Relaxed structures: Cu(001) on Al-ended Ti2AlN(0001) (211 MAX structure)

The metal film is strained to fit the substrate, and the learned potential PET-MAD placed it. DFT then relaxed the substrate's upper half and the film's two nearest planes, with the rest of the film rigid.

The substrate's slab alone (10 Al, 10 N and 20 Ti atoms), relaxed in r2SCAN+rVV10:
40
Lattice="4.4564 2.5729 0 -5.9418 5.1458 0 0 0 29.7233" pbc="T T F"
Ti -0.002 1.717 5.5
Ti 2.969 1.717 5.5
Ti -4.458 4.29 5.5
Ti -1.487 4.29 5.5
Ti 1.484 4.29 5.5
N -0.002 0.002 6.629
N -1.488 2.575 6.629
N 1.483 2.575 6.629
N -2.973 5.148 6.629
N -0.002 5.148 6.629
Ti 1.484 0.859 7.791
Ti -2.973 3.432 7.791
Ti -0.002 3.432 7.791
Ti 2.969 3.432 7.791
Ti -1.487 6.005 7.791
Al 0 1.715 10.035
Al 2.971 1.715 10.035
Al -4.456 4.288 10.035
Al -1.485 4.288 10.035
Al 1.486 4.288 10.035
Ti 1.486 0.858 12.27
Ti -2.971 3.43 12.27
Ti 0 3.43 12.27
Ti 2.971 3.43 12.27
Ti -1.485 6.003 12.27
N 0 0 13.432
N -1.485 2.573 13.432
N 1.486 2.573 13.432
N -2.971 5.146 13.432
N 0 5.146 13.432
Ti 0 1.715 14.613
Ti 2.971 1.715 14.613
Ti -4.456 4.288 14.613
Ti -1.485 4.288 14.613
Ti 1.486 4.288 14.613
Al 1.486 0.858 16.838
Al -2.971 3.431 16.838
Al 0 3.431 16.838
Al 2.971 3.431 16.838
Al -1.485 6.003 16.838

The strained film alone (24 Cu atoms), relaxed in r2SCAN+rVV10:
24
Lattice="4.4564 2.5729 0 -5.9418 5.1458 0 0 0 29.7233" pbc="T T F"
Cu 1.074 1.492 19.141
Cu -2.392 2.349 19.141
Cu 3.302 2.778 19.141
Cu -0.164 3.636 19.141
Cu -3.63 4.493 19.141
Cu -1.402 5.78 19.141
Cu -0.658 1.921 20.874
Cu 1.57 3.208 20.874
Cu -1.896 4.065 20.874
Cu -5.362 4.923 20.874
Cu 0.332 5.352 20.874
Cu -3.134 6.209 20.874
Cu 1.075 1.493 22.686
Cu -2.391 2.351 22.686
Cu 3.304 2.78 22.686
Cu -0.163 3.637 22.686
Cu -3.629 4.495 22.686
Cu -1.4 5.782 22.686
Cu -0.658 1.922 24.467
Cu 1.571 3.209 24.467
Cu -1.896 4.066 24.467
Cu -5.362 4.924 24.467
Cu 0.333 5.353 24.467
Cu -3.133 6.21 24.467
